Relaxed structures from a DFT study of these cases:
- an O vacancy with added H near the interface of Si4O5N2 on Si(001)
- an O vacancy near the interface of Si4O5N2 on Si(001)

They can include metastable forms and reference structures, such as a clean host or a free molecule. Learned potentials proposed many of the starting structures, and made any amorphous part.

A periodic cell (H7N22O53Si154, charge -4, net moment 1 μB), relaxed in r2SCAN:
236
Lattice="11.5491 0 0 0 11.5491 0 -0.5436 -0.5228 28.8671" pbc="T T T"
O 10.866 7.316 0.113
O 0.395 11.324 0.246
O 3.272 11.294 0.293
Si 9.255 3.802 0.53
Si 10.3 11.398 0.5
O 5.092 6.014 0.575
Si 4.525 7.53 0.637
Si 4.914 11.247 0.628
Si 2.155 3.548 0.688
Si 5.127 3.256 0.838
Si 9.446 7.453 1.013
Si 2.24 7.578 1.041
Si 1.823 11.336 1.111
Si 9.541 1.764 1.789
O 5.561 8.085 1.762
Si 5.444 5.216 2.02
Si 1.776 5.511 2.042
Si 9.552 9.58 1.975
Si 5.467 1.431 2.131
Si 1.817 1.808 2.235
Si 9.384 5.487 2.186
Si 5.543 9.661 2.268
Si 1.81 9.425 2.396
Si 7.569 1.723 3.235
Si 11.33 1.839 3.397
Si 7.384 5.597 3.375
Si 11.383 5.556 3.426
Si 7.616 9.637 3.388
Si 3.645 5.559 3.507
Si 11.335 9.452 3.534
Si 3.684 1.717 3.626
Si 3.704 9.562 3.733
Si 7.494 3.649 4.715
Si 7.525 7.592 4.702
Si 7.592 -0.064 4.807
Si 11.372 3.693 4.849
Si 11.358 7.49 4.829
Si 11.369 11.447 4.801
Si 3.696 3.682 4.911
Si 3.71 7.514 4.882
Si 3.66 11.443 5.057
Si 5.679 -0.113 6.23
Si 9.481 -0.102 6.205
Si 1.743 3.695 6.23
Si 5.651 3.689 6.21
Si 9.41 3.715 6.155
Si 1.747 7.548 6.197
Si 9.417 7.544 6.155
Si 5.663 7.567 6.183
Si 1.687 -0.112 6.267
Si 5.664 5.639 7.547
Si 9.456 5.639 7.54
Si 9.473 9.487 7.526
Si 1.753 1.798 7.616
Si 5.652 1.788 7.599
Si 9.475 1.812 7.569
Si 1.765 5.639 7.574
Si 1.744 9.482 7.556
Si 5.653 9.492 7.561
Si 3.709 1.781 8.936
Si -0.165 5.668 8.928
Si 3.718 5.663 8.916
Si 7.563 5.663 8.935
Si -0.159 9.516 8.92
Si 3.688 9.516 8.892
Si 7.572 9.517 8.928
Si -0.161 1.806 8.96
Si 7.568 1.789 8.957
Si -0.126 -0.129 10.324
Si 3.71 -0.142 10.308
Si 7.571 -0.133 10.341
Si -0.122 3.736 10.292
Si 3.726 3.716 10.272
Si 7.571 3.728 10.276
Si -0.125 7.614 10.284
Si 3.703 7.61 10.27
Si 7.577 7.602 10.287
Si 1.813 3.708 11.648
Si 5.652 3.745 11.629
Si 9.495 3.716 11.619
Si 9.512 7.65 11.636
Si 5.631 7.684 11.615
Si 1.81 -0.131 11.707
Si 5.616 -0.123 11.691
Si 9.513 -0.115 11.704
Si 1.796 7.601 11.667
Si 5.594 5.737 12.886
Si 9.559 5.675 12.882
Si 5.628 1.825 13.012
Si 9.515 1.831 13.042
Si 1.814 5.635 12.991
Si 1.81 1.806 13.07
Si 1.863 9.5 13.096
Si 5.681 9.54 13.124
Si 9.514 9.527 13.1
Si 7.585 5.834 14.076
Si -0.136 5.534 14.318
Si -0.128 1.784 14.447
Si 7.562 1.81 14.362
Si 3.748 1.913 14.434
Si 3.747 5.736 14.356
Si -0.083 9.439 14.432
Si 3.774 9.49 14.536
Si 7.618 9.66 14.536
Si 7.4 3.918 15.322
Si 7.611 7.592 15.646
Si 3.845 -0.028 15.749
Si 0.006 7.429 15.666
Si -0.136 -0.184 15.784
Si 3.659 3.879 15.817
Si -0.173 3.682 15.869
Si 3.724 7.524 15.924
Si 7.72 0.061 16.003
Si 9.154 3.887 16.768
Si 5.693 4.511 16.833
Si 9.579 7.092 16.833
Si 1.843 0.284 16.886
H 1.807 1.783 16.937
Si 5.801 6.862 16.935
Si 5.695 0.112 17.229
Si 1.757 4.505 17.165
Si 1.753 7.041 17.22
Si 9.723 -0.061 17.458
N 9.387 5.434 17.47
O 8.387 2.816 17.831
O 5.617 10.279 18.154
N 5.7 1.47 18.392
O 6.148 4.056 18.4
O 9.506 10.188 18.429
O 6.295 7.024 18.51
N 9.887 7.595 18.495
O 10.205 1.078 18.564
Si 6.974 2.673 18.627
O 1.981 3.797 18.659
Si 9.776 5.972 19.026
O 3.495 8.87 19.01
Si 1.898 -0.013 19.163
Si 4.527 10.041 19.346
Si 9.462 8.919 19.436
N 3.626 -0.033 19.481
Si 1.938 8.423 19.478
O 11.157 5.357 19.618
Si 4.573 1.379 19.736
N 1.048 1.414 19.828
N 1.205 10.083 19.784
Si 7.167 7.042 19.865
Si 10.881 1.269 20.036
Si 1.881 2.919 20.024
N 7.87 8.624 20.025
O 7.447 2.288 20.127
N 8.473 5.87 20.134
N 3.471 2.5 20.566
O 10.477 9.012 20.745
O 5.395 9.652 20.675
O 7.542 -0.364 20.773
O 10.672 -0.043 20.947
O 10.115 2.422 20.913
H 6.169 6.841 20.92
H 1.673 7.087 20.934
Si 6.989 9.682 21.012
Si 0.043 10.173 21.049
O 1.018 3.761 21.125
Si 0.326 5.248 21.086
Si 7.051 1.124 21.208
N 5.376 1.15 21.303
O 1.528 6.223 21.502
Si 8.864 5.506 21.758
H 2.93 0.426 22.034
Si 3.87 1.551 22.027
N 10.552 5.615 22.137
O 8.428 4.013 22.214
Si 9.197 2.586 22.261
O 7.994 1.506 22.465
O 0.734 10.295 22.536
O 7.976 6.561 22.614
O 7.218 9.186 22.561
Si 7.135 7.748 23.31
O 5.545 7.375 23.369
O 3.918 1.989 23.603
O 10.106 2.446 23.582
H 1.524 5.653 23.663
Si 10.834 6.105 23.75
O 10.613 7.726 23.947
Si 1.009 10.815 24.064
N 0.78 5.512 24.346
O 3.142 8.025 24.339
O 2.484 -0.108 24.373
H 6.998 4.343 24.369
O -0.013 0.457 24.464
O 9.586 5.483 24.584
Si 4.63 7.48 24.698
Si 3.544 1.019 24.892
Si 10.487 1.605 24.903
N 7.74 7.718 24.919
N 0.804 9.407 25.035
N 7.024 4.926 25.192
Si 10.814 8.698 25.239
O 4.883 0.265 25.405
O 4.526 6.003 25.396
Si 8.287 6.064 25.357
O 9.719 9.87 25.399
Si 2.118 8.457 25.546
O 9.215 0.877 25.601
N 5.296 8.618 25.802
O -0.465 2.67 25.954
Si 1.276 5.536 25.993
Si 6.979 8.818 26.03
N 7.226 10.539 26.014
O 2.981 1.942 26.095
Si 5.657 5.125 26.198
Si 8.865 10.977 26.24
O 1.807 7.046 26.289
O 2.406 4.452 26.413
O 10.825 7.817 26.591
O 2.877 9.4 26.606
Si 5.888 -0.089 26.651
N 5.03 3.649 26.798
Si 3.337 3.262 27.016
N -0.09 5.198 26.982
N 8.768 6.147 26.976
Si 4.365 9.111 27.155
O 6.451 1.291 27.287
Si -0.442 3.541 27.319
O 6.216 6.037 27.428
Si 10.377 6.47 27.394
O 7.365 8.376 27.549
O 9.206 10.949 27.823
Si 6.01 2.731 27.948
N 5.039 10.533 27.856
Si 7.545 6.8 27.99
O 0.653 2.827 28.245
O 9.763 3.467 28.169
O 4.268 7.88 28.177
O 7.351 3.453 28.482
H 1.157 7.307 28.56
N 3.129 2.948 28.715

A periodic cell (H7N22O53Si154, charge -1), relaxed in r2SCAN:
236
Lattice="11.5491 0 0 0 11.5491 0 -0.5436 -0.5228 28.8671" pbc="T T T"
O 10.902 7.303 0.157
O 0.391 11.345 0.292
O 3.301 11.32 0.322
Si 10.295 11.417 0.489
Si 2.191 3.552 0.634
Si 9.291 3.846 0.582
O 5.146 6.021 0.59
Si 4.944 11.251 0.624
Si 4.568 7.531 0.65
Si 5.196 3.283 0.818
Si 9.459 7.448 1.001
Si 2.269 7.581 1.013
Si 1.841 11.346 1.116
Si 9.557 1.785 1.809
O 5.556 8.07 1.83
Si 5.465 5.232 2.037
Si 1.786 5.515 2.014
Si 9.545 9.579 1.957
Si 5.484 1.457 2.129
Si 1.832 1.825 2.22
Si 9.363 5.519 2.235
Si 5.531 9.66 2.285
Si 1.814 9.417 2.374
Si 7.58 1.715 3.264
Si 11.351 1.852 3.408
Si 11.397 5.55 3.424
Si 7.379 5.601 3.426
Si 7.612 9.648 3.392
Si 3.641 5.55 3.503
Si 11.335 9.447 3.509
Si 3.692 1.719 3.623
Si 3.685 9.558 3.736
Si 7.493 3.642 4.739
Si 7.493 7.605 4.711
Si 7.581 -0.072 4.822
Si 11.353 7.49 4.809
Si 11.364 11.439 4.779
Si 3.697 3.676 4.916
Si 11.375 3.694 4.859
Si 3.695 7.504 4.872
Si 3.64 11.441 5.047
Si 9.407 7.521 6.137
Si 1.744 3.673 6.238
Si 5.641 3.66 6.222
Si 9.414 3.689 6.167
Si 1.733 7.525 6.186
Si 5.636 7.547 6.189
Si 5.654 11.419 6.224
Si 9.48 11.432 6.191
Si 1.668 11.426 6.253
Si 9.42 5.619 7.544
Si 1.711 9.466 7.536
Si 9.449 9.467 7.51
Si 1.725 1.77 7.616
Si 5.627 1.755 7.604
Si 9.459 1.778 7.573
Si 1.746 5.619 7.58
Si 5.649 5.617 7.557
Si 5.616 9.474 7.556
Si 3.679 1.744 8.931
Si 7.546 1.737 8.949
Si 3.699 5.625 8.921
Si 11.357 5.624 8.93
Si 3.649 9.486 8.877
Si 7.544 9.475 8.909
Si 11.362 9.474 8.908
Si 11.368 1.769 8.966
Si 7.536 5.616 8.955
Si -0.168 -0.174 10.319
Si 3.661 -0.18 10.294
Si 7.536 -0.185 10.33
Si -0.167 3.689 10.299
Si 3.687 3.671 10.271
Si 7.536 3.661 10.276
Si -0.165 7.577 10.281
Si 3.664 7.588 10.263
Si 7.539 7.572 10.285
Si 9.448 3.642 11.625
Si 1.773 3.663 11.649
Si 5.614 3.666 11.623
Si 5.591 7.643 11.614
Si 9.471 7.593 11.636
Si 1.766 -0.185 11.701
Si 5.572 -0.187 11.669
Si 9.47 -0.18 11.699
Si 1.755 7.548 11.67
Si 5.554 5.672 12.841
Si 9.508 5.609 12.86
Si 5.57 1.738 13.011
Si 1.767 5.583 12.993
Si 1.75 1.751 13.061
Si 9.457 1.75 13.052
Si 1.807 9.449 13.101
Si 5.609 9.5 13.129
Si 9.474 9.467 13.104
Si 7.531 5.781 14.039
Si -0.199 5.478 14.295
Si 3.725 5.663 14.311
Si -0.179 1.713 14.448
Si 7.492 1.729 14.37
Si 3.683 1.798 14.432
Si -0.131 9.363 14.451
Si 7.561 9.608 14.517
Si 3.709 9.41 14.558
Si 7.341 3.863 15.278
Si 7.543 7.542 15.61
Si 3.627 3.786 15.737
Si 0.006 7.339 15.665
Si -0.176 -0.248 15.803
Si 3.72 -0.119 15.812
Si -0.236 3.623 15.837
Si 3.658 7.412 15.902
Si 7.631 -0.012 16.04
Si 9.088 3.868 16.731
Si 5.631 4.449 16.784
Si 9.532 7.103 16.777
Si 5.75 6.807 16.93
Si 1.738 0.149 17.047
Si 1.737 4.417 17.036
H 1.728 1.647 17.068
Si 1.736 6.855 17.212
Si 5.584 -0.02 17.277
N 9.274 5.44 17.4
Si 9.688 -0.042 17.467
O 8.317 2.769 17.768
O 5.381 10.124 18.172
O 6.055 3.963 18.339
N 5.66 1.354 18.414
N 9.788 7.627 18.445
O 10.243 1.13 18.515
O 1.994 3.687 18.515
O 6.251 6.972 18.501
O 9.478 10.236 18.462
Si 6.914 2.609 18.589
Si 9.672 5.992 18.942
Si 1.83 -0.051 19.391
Si 9.384 8.94 19.429
O 11.065 5.358 19.471
O 3.353 8.727 19.459
Si 4.423 9.957 19.487
N 3.563 -0.083 19.587
Si 4.543 1.335 19.771
Si 7.112 7.06 19.868
Si 10.86 1.368 20.015
N 1.037 1.506 19.954
Si 1.925 3.05 19.998
N 7.786 8.659 20
O 7.416 2.315 20.095
N 8.45 5.913 20.12
N 1.186 10.06 20.201
Si 2.084 8.551 20.504
N 3.484 2.532 20.561
O 1.289 7.081 20.583
O 7.543 -0.312 20.796
Si 0.419 5.684 20.779
O 10.322 9.089 20.8
O 5.387 9.697 20.769
O 10.542 0.065 20.913
O 10.144 2.556 20.872
H 6.128 6.849 20.933
O 1.327 4.3 20.954
Si 6.99 9.736 21.043
Si 7.05 1.182 21.216
Si -0.177 10.274 21.224
N 5.37 1.167 21.331
Si 8.996 5.643 21.718
H 2.626 8.652 21.865
N 10.734 5.87 22.018
H 2.905 0.52 22.076
Si 3.879 1.615 22.052
Si 9.254 2.678 22.245
O 8.612 4.159 22.244
O 8.007 1.645 22.437
O 8.087 6.689 22.565
O 7.278 9.267 22.586
O 0.392 10.446 22.749
Si 7.211 7.817 23.305
O 5.624 7.421 23.371
O 10.185 2.429 23.542
O 3.946 2.047 23.631
H 1.29 4.782 23.712
Si 10.952 6.17 23.701
O 10.798 7.758 24.059
Si 0.971 10.927 24.205
H 7.066 4.4 24.321
N 0.853 5.473 24.306
O 2.495 -0.054 24.363
O 3.216 8.093 24.352
O 9.649 5.548 24.464
O 0.067 0.6 24.744
Si 4.696 7.513 24.692
Si 3.572 1.049 24.899
N 7.823 7.758 24.912
Si 10.457 1.696 24.951
N 0.868 9.499 25.142
N 7.104 4.96 25.161
Si 8.379 6.097 25.309
Si 10.894 8.766 25.331
O 4.897 0.27 25.417
O 4.59 6.028 25.377
O 9.778 9.93 25.416
O 9.17 0.936 25.582
Si 2.185 8.515 25.553
N 5.368 8.621 25.823
O 10.909 2.838 25.989
Si 1.341 5.561 25.961
Si 7.05 8.835 26.03
N 7.259 10.557 26.018
O 3.025 1.965 26.118
Si 5.73 5.148 26.162
O 1.799 7.089 26.225
Si 8.886 11.027 26.229
O 2.472 4.483 26.391
Si 5.917 -0.079 26.647
O 10.86 7.929 26.712
O 2.952 9.392 26.662
N 5.095 3.676 26.787
N 8.86 6.162 26.938
Si 3.398 3.295 27.003
N 0 5.275 27.009
Si 4.446 9.104 27.175
O 6.476 1.3 27.293
Si -0.41 3.643 27.359
O 6.286 6.035 27.415
Si 10.447 6.525 27.419
O 7.446 8.386 27.548
O 9.224 11.023 27.821
Si 6.08 2.757 27.92
Si 7.618 6.8 27.944
N 5.095 10.54 27.881
O 0.729 2.836 28.165
O 4.365 7.886 28.217
O 9.917 3.643 28.386
O 7.449 3.436 28.451
H 1.206 7.304 28.526
N 3.191 2.985 28.719

A periodic cell (H7N22O53Si154, charge +1), relaxed in r2SCAN:
236
Lattice="11.5491 0 0 0 11.5491 0 -0.5436 -0.5228 28.8671" pbc="T T T"
O 10.905 7.309 0.163
O 3.303 11.328 0.327
O 0.393 11.351 0.3
Si 10.298 11.422 0.491
Si 2.193 3.558 0.637
Si 9.292 3.854 0.586
O 5.15 6.028 0.596
Si 4.945 11.255 0.626
Si 4.569 7.538 0.657
Si 5.2 3.29 0.822
Si 9.46 7.453 1.003
Si 2.268 7.593 1.015
Si 1.843 11.354 1.119
Si 9.557 1.792 1.81
O 5.546 8.074 1.848
Si 5.467 5.239 2.04
Si 1.784 5.526 2.012
Si 9.546 9.586 1.957
Si 5.484 1.463 2.133
Si 1.832 1.832 2.226
Si 9.362 5.527 2.24
Si 5.53 9.667 2.289
Si 1.815 9.427 2.381
Si 7.581 1.724 3.262
Si 11.349 1.862 3.409
Si 7.378 5.613 3.427
Si 11.396 5.561 3.423
Si 7.612 9.658 3.39
Si 3.639 5.561 3.501
Si 11.332 9.46 3.512
Si 3.693 1.729 3.625
Si 3.686 9.572 3.743
Si 7.492 3.652 4.735
Si 7.491 7.618 4.707
Si 7.579 -0.061 4.819
Si 11.351 7.501 4.807
Si 11.358 11.453 4.784
Si 3.695 3.689 4.913
Si 11.374 3.706 4.857
Si 3.693 7.515 4.87
Si 3.64 -0.092 5.054
Si 9.403 7.534 6.132
Si 9.471 -0.102 6.196
Si 1.742 3.685 6.234
Si 5.64 3.675 6.216
Si 9.41 3.703 6.162
Si 1.731 7.536 6.181
Si 5.634 7.56 6.184
Si 5.658 11.434 6.227
Si 1.664 -0.108 6.254
Si 9.415 5.632 7.538
Si 1.706 9.477 7.529
Si 9.442 9.477 7.506
Si 1.722 1.787 7.615
Si 5.629 1.776 7.603
Si 9.45 1.799 7.575
Si 1.742 5.632 7.573
Si 5.646 5.63 7.551
Si 5.614 9.484 7.552
Si 3.68 1.758 8.924
Si 3.696 5.636 8.912
Si 11.352 5.635 8.92
Si 3.644 9.498 8.866
Si 7.538 9.487 8.908
Si 11.356 9.486 8.897
Si 7.54 1.771 8.962
Si 11.362 1.782 8.959
Si 7.531 5.635 8.951
Si 3.659 7.599 10.249
Si -0.173 -0.163 10.305
Si 3.661 -0.168 10.28
Si 7.533 -0.166 10.317
Si -0.177 3.703 10.289
Si 3.685 3.685 10.263
Si 7.526 3.704 10.301
Si -0.174 7.589 10.267
Si 7.533 7.581 10.287
Si 5.573 -0.166 11.649
Si 1.766 3.657 11.628
Si 5.588 3.691 11.647
Si 9.455 3.659 11.639
Si 1.746 7.563 11.648
Si 9.47 7.612 11.633
Si 5.576 7.668 11.611
Si 1.764 -0.172 11.679
Si 9.465 -0.161 11.681
Si 9.492 5.637 12.872
Si 5.54 5.716 12.866
Si 5.575 1.744 13.005
Si 1.741 1.754 13.048
Si 9.445 1.755 13.047
Si 1.745 5.589 12.952
Si 1.806 9.46 13.073
Si 5.628 9.528 13.111
Si 9.458 9.491 13.085
Si 7.522 5.786 14.061
Si -0.186 5.44 14.294
Si 3.659 5.647 14.325
Si -0.188 1.688 14.428
Si 7.489 1.716 14.374
Si 3.68 1.771 14.403
Si -0.134 9.434 14.41
Si 3.713 9.48 14.516
Si 7.564 9.638 14.521
Si 7.337 3.85 15.274
Si -0.084 7.407 15.601
Si 7.564 7.567 15.602
Si 3.657 3.74 15.721
Si -0.187 -0.235 15.823
Si 3.716 -0.1 15.83
Si -0.285 3.574 15.831
Si 3.812 7.519 15.89
Si 7.628 -0.007 16.06
Si 1.819 6.591 16.635
Si 9.054 3.855 16.76
Si 5.64 4.424 16.799
Si 9.5 7.079 16.822
Si 1.73 4.171 17.017
Si 5.83 6.771 16.958
Si 1.731 0.142 17.066
H 1.719 1.645 17.067
Si 5.58 -0.028 17.29
N 9.263 5.429 17.417
Si 9.678 -0.048 17.488
O 8.3 2.756 17.783
O 5.354 10.096 18.144
O 6.041 3.942 18.347
N 5.651 1.334 18.43
O 10.24 1.125 18.522
O 6.269 6.945 18.523
N 9.815 7.611 18.459
O 9.488 10.212 18.46
Si 6.901 2.585 18.616
O 2.004 3.689 18.551
Si 9.682 5.971 18.97
Si 1.828 -0.062 19.418
O 3.315 8.706 19.415
O 11.088 5.336 19.45
Si 9.391 8.93 19.45
Si 4.409 9.929 19.472
N 3.559 -0.107 19.589
Si 4.541 1.307 19.8
Si 7.126 7.041 19.907
Si 10.851 1.359 20.031
N 1.033 1.495 19.962
Si 1.93 3.026 20.044
N 7.79 8.643 20.002
O 7.405 2.305 20.114
N 8.462 5.895 20.135
N 1.183 10.047 20.213
O 1.297 7.061 20.453
Si 2.078 8.54 20.51
N 3.488 2.51 20.578
O 5.379 9.654 20.738
O 7.529 -0.326 20.781
Si 0.423 5.672 20.778
O 10.331 9.075 20.811
O 10.534 0.047 20.908
O 10.142 2.55 20.878
H 6.121 6.826 20.947
O 1.333 4.291 20.963
Si 6.981 9.721 21.044
Si 7.051 1.163 21.238
N 5.37 1.14 21.349
Si -0.178 10.268 21.251
Si 9.006 5.64 21.748
H 2.624 8.587 21.869
N 10.751 5.879 22.014
H 2.909 0.504 22.088
Si 3.885 1.598 22.085
Si 9.26 2.671 22.266
O 8.62 4.152 22.252
O 8.018 1.628 22.445
O 8.086 6.706 22.546
O 7.266 9.264 22.582
O 0.403 10.458 22.758
Si 7.208 7.817 23.32
O 5.624 7.42 23.373
O 10.201 2.424 23.547
O 3.951 2.044 23.649
Si 10.966 6.178 23.712
H 1.22 4.699 23.764
O 10.816 7.764 24.058
Si 0.979 10.933 24.229
H 7.07 4.389 24.331
N 0.863 5.475 24.308
O 2.504 -0.052 24.37
O 9.642 5.558 24.438
O 3.22 8.099 24.352
Si 4.697 7.513 24.7
O 0.077 0.609 24.757
Si 3.577 1.045 24.925
N 7.831 7.76 24.914
Si 10.462 1.699 24.969
N 0.874 9.502 25.149
N 7.106 4.963 25.162
Si 8.382 6.095 25.314
Si 10.899 8.77 25.339
O 4.906 0.27 25.427
O 4.591 6.028 25.38
O 9.784 9.935 25.413
O 9.172 0.937 25.584
Si 2.193 8.519 25.559
N 5.374 8.62 25.828
O 10.904 2.851 25.995
Si 1.348 5.564 25.97
Si 7.055 8.837 26.037
N 7.264 10.557 26.022
O 3.025 1.964 26.133
Si 5.731 5.149 26.166
O 1.801 7.093 26.223
Si 8.89 11.028 26.232
O 2.476 4.482 26.394
Si 5.928 -0.077 26.658
O 10.862 7.93 26.713
O 2.96 9.394 26.667
N 5.099 3.676 26.791
N 8.868 6.158 26.939
Si 3.402 3.299 27.013
N 0.008 5.279 27.019
Si 4.454 9.107 27.181
O 6.487 1.302 27.302
Si -0.406 3.648 27.37
O 6.29 6.038 27.416
Si 10.453 6.527 27.427
O 7.457 8.385 27.551
O 9.23 11.026 27.823
Si 6.086 2.76 27.924
Si 7.623 6.798 27.945
N 5.102 10.543 27.889
O 0.733 2.835 28.17
O 4.375 7.893 28.227
O 9.925 3.653 28.402
O 7.453 3.444 28.454
H 1.203 7.325 28.531
N 3.194 2.993 28.728

A periodic cell (H7N22O53Si154, net moment 1 μB), relaxed in r2SCAN:
236
Lattice="11.5491 0 0 0 11.5491 0 -0.5436 -0.5228 28.8671" pbc="T T T"
O 10.906 7.3 0.164
O 0.395 11.344 0.295
O 3.305 11.319 0.323
Si 10.3 11.416 0.492
Si 2.194 3.552 0.639
Si 9.294 3.847 0.583
O 5.152 6.02 0.591
Si 4.948 11.25 0.625
Si 4.574 7.53 0.65
Si 5.2 3.282 0.822
Si 9.462 7.447 1.004
Si 2.273 7.58 1.012
Si 1.845 11.344 1.115
Si 9.561 1.785 1.81
O 5.558 8.068 1.833
Si 5.47 5.232 2.037
Si 1.789 5.516 2.014
Si 9.549 9.578 1.958
Si 5.488 1.455 2.131
Si 1.836 1.822 2.222
Si 9.367 5.518 2.237
Si 5.535 9.658 2.284
Si 1.819 9.416 2.374
Si 7.585 1.713 3.262
Si 11.355 1.851 3.407
Si 11.401 5.55 3.423
Si 7.383 5.6 3.425
Si 7.616 9.646 3.39
Si 3.645 5.55 3.501
Si 11.339 9.446 3.508
Si 3.696 1.717 3.623
Si 3.689 9.557 3.736
Si 7.498 3.64 4.736
Si 7.497 7.604 4.708
Si 7.585 -0.073 4.819
Si 11.358 7.489 4.807
Si 11.367 11.438 4.778
Si 3.701 3.676 4.913
Si 11.38 3.693 4.856
Si 3.699 7.503 4.869
Si 3.644 11.44 5.046
Si 9.411 7.519 6.132
Si 1.748 3.671 6.235
Si 5.646 3.659 6.217
Si 9.418 3.688 6.162
Si 1.737 7.522 6.183
Si 5.64 7.545 6.184
Si 5.659 11.417 6.221
Si 9.484 11.43 6.189
Si 1.671 11.424 6.25
Si 9.424 5.617 7.539
Si 1.714 9.463 7.532
Si 9.453 9.464 7.504
Si 1.729 1.768 7.611
Si 5.632 1.754 7.598
Si 9.463 1.777 7.568
Si 1.75 5.617 7.576
Si 5.653 5.615 7.552
Si 5.62 9.47 7.55
Si 3.684 1.741 8.924
Si 7.549 1.738 8.943
Si 3.703 5.621 8.915
Si 7.54 5.615 8.949
Si 11.36 5.62 8.925
Si 3.653 9.482 8.87
Si 7.547 9.47 8.901
Si 11.365 9.469 8.901
Si 11.371 1.766 8.959
Si -0.166 -0.178 10.31
Si 3.667 -0.184 10.284
Si 7.539 -0.187 10.316
Si -0.165 3.684 10.293
Si 3.691 3.666 10.262
Si 7.539 3.663 10.271
Si -0.163 7.573 10.274
Si 3.668 7.583 10.255
Si 7.543 7.569 10.28
Si 9.451 3.633 11.62
Si 1.777 3.652 11.639
Si 5.615 3.661 11.617
Si 5.594 7.642 11.608
Si 9.474 7.591 11.632
Si 1.77 -0.188 11.688
Si 5.58 -0.189 11.654
Si 9.469 -0.183 11.685
Si 1.758 7.543 11.659
Si 9.503 5.603 12.85
Si 5.562 5.669 12.832
Si 5.583 1.729 12.999
Si 9.451 1.74 13.045
Si 1.769 5.575 12.978
Si 1.752 1.742 13.053
Si 1.811 9.445 13.084
Si 5.623 9.502 13.116
Si 9.467 9.469 13.092
Si 7.534 5.769 14.038
Si -0.196 5.446 14.277
Si 3.725 5.639 14.3
Si -0.183 1.684 14.431
Si 7.493 1.715 14.375
Si 3.695 1.768 14.409
Si -0.13 9.393 14.428
Si 3.715 9.438 14.534
Si 7.564 9.615 14.52
Si 7.348 3.851 15.278
Si -0.079 7.354 15.603
Si 7.545 7.54 15.593
Si 3.666 3.746 15.715
Si -0.181 -0.249 15.819
Si 3.726 -0.118 15.822
Si -0.266 3.585 15.82
Si 3.76 7.439 15.863
Si 7.625 -0.016 16.057
Si 9.077 3.859 16.75
Si 5.646 4.431 16.795
Si 1.775 6.633 16.832
Si 9.5 7.091 16.794
Si 5.793 6.782 16.946
H 1.73 1.655 17.044
Si 1.741 4.241 16.993
Si 1.742 0.156 17.053
Si 5.578 -0.03 17.302
N 9.278 5.432 17.414
Si 9.68 -0.038 17.483
O 8.317 2.758 17.782
O 5.346 10.12 18.193
O 6.059 3.954 18.348
N 5.655 1.35 18.428
N 9.78 7.633 18.445
H 1.064 8.248 18.367
O 10.248 1.123 18.534
O 2.002 3.689 18.525
O 6.275 6.961 18.51
O 9.463 10.237 18.471
Si 6.914 2.596 18.606
Si 9.682 5.995 18.956
Si 1.829 0.005 19.409
O 3.297 8.728 19.43
Si 9.371 8.945 19.441
O 11.105 5.408 19.456
Si 4.378 9.951 19.509
N 3.553 -0.07 19.608
Si 1.685 8.501 19.68
Si 4.543 1.34 19.793
Si 7.122 7.047 19.891
Si 10.85 1.37 20.04
N 1.029 1.536 19.973
Si 1.931 3.071 20.024
N 7.78 8.653 20.018
O 7.414 2.305 20.109
N 8.467 5.908 20.131
N 1.177 10.11 20.186
N 3.487 2.546 20.573
O 1.302 7.142 20.584
O 7.511 -0.322 20.799
Si 0.431 5.722 20.79
O 10.353 9.083 20.782
O 5.353 9.659 20.77
O 10.542 0.069 20.945
O 10.135 2.566 20.88
H 6.125 6.821 20.938
O 1.348 4.343 20.951
Si 6.959 9.726 21.054
Si 7.044 1.176 21.236
Si -0.163 10.278 21.243
N 5.364 1.171 21.349
Si 9.006 5.648 21.739
N 10.747 5.886 22.022
H 2.89 0.545 22.086
Si 3.876 1.629 22.075
Si 9.252 2.682 22.263
O 8.616 4.165 22.256
O 8.009 1.641 22.447
O 8.091 6.708 22.554
O 7.256 9.269 22.595
O 0.429 10.444 22.749
Si 7.208 7.817 23.318
O 5.626 7.409 23.373
O 10.19 2.431 23.548
O 3.949 2.059 23.649
H 1.259 4.741 23.737
Si 10.962 6.177 23.714
O 10.809 7.762 24.07
Si 0.985 10.93 24.218
H 7.068 4.397 24.327
N 0.859 5.472 24.311
O 3.218 8.099 24.341
O 2.507 -0.05 24.37
O 9.645 5.553 24.452
O 0.073 0.603 24.738
Si 4.695 7.511 24.693
Si 3.579 1.052 24.916
N 7.829 7.76 24.915
Si 10.464 1.697 24.96
N 0.874 9.504 25.15
N 7.105 4.964 25.163
Si 8.382 6.097 25.314
Si 10.901 8.771 25.345
O 4.907 0.276 25.422
O 4.588 6.029 25.382
O 9.784 9.933 25.419
O 9.177 0.937 25.588
Si 2.192 8.517 25.551
N 5.372 8.621 25.822
O 10.92 2.842 25.99
Si 1.347 5.562 25.968
Si 7.053 8.836 26.034
N 7.264 10.557 26.021
O 3.027 1.964 26.132
Si 5.73 5.149 26.166
O 1.804 7.091 26.219
Si 8.89 11.028 26.234
O 2.476 4.482 26.397
Si 5.926 -0.077 26.654
O 10.867 7.932 26.722
O 2.96 9.392 26.66
N 5.099 3.676 26.792
N 8.867 6.163 26.94
Si 3.403 3.297 27.013
N 0.006 5.277 27.015
Si 4.452 9.104 27.176
O 6.486 1.3 27.3
Si -0.404 3.644 27.364
O 6.291 6.037 27.417
Si 10.454 6.527 27.426
O 7.45 8.386 27.551
O 9.227 11.023 27.826
Si 6.084 2.757 27.924
Si 7.623 6.799 27.947
N 5.101 10.54 27.883
O 0.731 2.835 28.172
O 4.371 7.887 28.219
O 9.917 3.642 28.383
O 7.45 3.441 28.458
H 1.209 7.306 28.527
N 3.194 2.987 28.727
